Relaxed surfaces of TiNb4C4 (I4/m)

Miller indices refer to the conventional cell with roughly a = 7.1 Å, c = 4.5 Å. A slab's termination, or an adsorbate's site, needn't be the most stable one. Unless it was free, the lattice is the bulk crystal's, which may come from another functional.

A (001) slab (32 C, 32 Nb and 8 Ti atoms), relaxed in RPBE:
72
Lattice="9.9951 0 0 -0.0003 9.995 0 0 0 21.5309" pbc="T T F"
C 2.006 0.982 7.322
C 9.013 2.007 7.321
C 5.98 2.991 7.321
C 2.991 4.015 7.322
C 7.004 5.98 7.322
C 4.015 7.004 7.321
C 0.982 7.988 7.321
C 7.988 9.013 7.322
Ti 0 0 7.471
Nb 7.163 1.009 7.527
Nb 3.988 2.165 7.527
Nb 1.009 2.832 7.527
Nb 7.829 3.988 7.527
Ti 4.997 4.998 7.471
Nb 2.165 6.007 7.527
Nb 8.986 7.163 7.527
Nb 6.006 7.83 7.527
Nb 2.832 8.986 7.527
Ti 4.998 0 9.625
C 6.977 0.999 9.629
C 3.998 1.98 9.63
C 1 3.018 9.63
C 8.015 3.998 9.629
Ti 0 4.998 9.625
C 1.98 5.997 9.629
C 8.995 6.977 9.63
C 5.997 8.015 9.63
C 3.017 8.996 9.629
Nb 2.092 1.007 9.686
Nb 8.988 2.092 9.685
Nb 6.004 2.906 9.685
Nb 2.906 3.991 9.686
Nb 7.089 6.004 9.686
Nb 3.991 7.089 9.685
Nb 1.006 7.903 9.685
Nb 7.903 8.988 9.686
Nb 7.089 1.007 11.845
Nb 3.991 2.092 11.846
Nb 1.007 2.906 11.846
Nb 7.903 3.991 11.845
Nb 2.091 6.004 11.845
Nb 8.988 7.089 11.846
Nb 6.004 7.903 11.846
Nb 2.906 8.988 11.845
Ti 0 0 11.906
C 1.98 0.999 11.902
C 8.995 1.98 11.901
C 5.997 3.018 11.901
C 3.018 3.998 11.902
Ti 4.997 4.998 11.906
C 6.977 5.997 11.902
C 3.998 6.977 11.901
C 0.999 8.015 11.901
C 8.015 8.996 11.902
Nb 2.165 1.009 14.004
Nb 8.986 2.165 14.004
Nb 6.007 2.832 14.004
Nb 2.832 3.988 14.004
Nb 7.163 6.007 14.004
Nb 3.988 7.163 14.004
Nb 1.009 7.83 14.004
Nb 7.829 8.986 14.004
Ti 4.998 0 14.06
Ti 0 4.998 14.06
C 7.004 0.982 14.209
C 4.015 2.007 14.21
C 0.982 2.991 14.21
C 7.988 4.015 14.209
C 2.006 5.98 14.209
C 9.013 7.004 14.21
C 5.979 7.988 14.21
C 2.991 9.013 14.209

A (001) slab with O added as an adsorbate (32 C, 32 Nb, 1 O and 8 Ti atoms), relaxed in RPBE with the first 36 atoms held:
73
Lattice="-0.0003 9.995 0 -9.9951 0 0 0 0 21.5309" pbc="T T F"
C -7.989 0.982 6.072
C -0.982 2.007 6.071
C -4.016 2.991 6.071
C -7.004 4.015 6.072
C -2.991 5.98 6.072
C -5.98 7.004 6.071
C -9.013 7.988 6.071
C -2.007 9.013 6.072
Ti 0 0 6.221
Ti -4.998 4.998 6.221
Nb -2.832 1.009 6.277
Nb -6.007 2.165 6.277
Nb -8.986 2.832 6.277
Nb -2.166 3.988 6.277
Nb -7.83 6.007 6.277
Nb -1.009 7.163 6.277
Nb -3.989 7.83 6.277
Nb -7.163 8.986 6.277
Ti -4.998 0 8.375
Nb -7.903 1.007 8.436
C -3.018 0.999 8.379
C -5.997 1.98 8.38
Nb -1.007 2.092 8.435
Nb -3.991 2.906 8.435
C -8.996 3.018 8.38
Nb -7.089 3.991 8.436
C -1.98 3.998 8.379
Ti 0 4.998 8.375
C -8.015 5.997 8.379
Nb -2.906 6.004 8.436
C -1 6.977 8.38
Nb -6.004 7.089 8.435
Nb -8.989 7.903 8.435
C -3.998 8.015 8.38
C -6.978 8.996 8.379
Nb -2.092 8.988 8.436
C -8.021 0.999 10.645
Nb -2.918 1.006 10.584
C -0.999 1.975 10.645
Nb -6.008 2.088 10.6
Nb -8.989 2.918 10.584
Nb -2.088 3.987 10.6
Nb -7.907 6.008 10.6
Nb -1.007 7.077 10.584
Nb -3.987 7.907 10.6
C -8.996 8.02 10.645
Nb -7.078 8.989 10.584
C -1.975 8.996 10.645
Ti 0 0 10.747
C -4.001 3.011 10.652
C -6.984 4.001 10.652
Ti -4.998 4.998 10.651
C -3.012 5.994 10.652
C -5.995 6.984 10.652
Nb -7.848 0.998 12.734
Nb -0.998 2.147 12.734
Nb -8.997 7.849 12.734
Nb -2.147 8.997 12.734
Ti -4.997 0 12.804
Nb -3.988 2.829 12.755
Nb -7.166 3.988 12.755
Ti 0 4.998 12.804
Nb -2.829 6.007 12.755
Nb -6.008 7.166 12.755
O 0 9.994 12.815
C -3.025 0.985 12.934
C -9.01 3.025 12.934
C -0.985 6.97 12.934
C -6.97 9.01 12.934
C -5.976 2.012 12.971
C -2.012 4.019 12.971
C -7.983 5.975 12.971
C -4.02 7.983 12.971
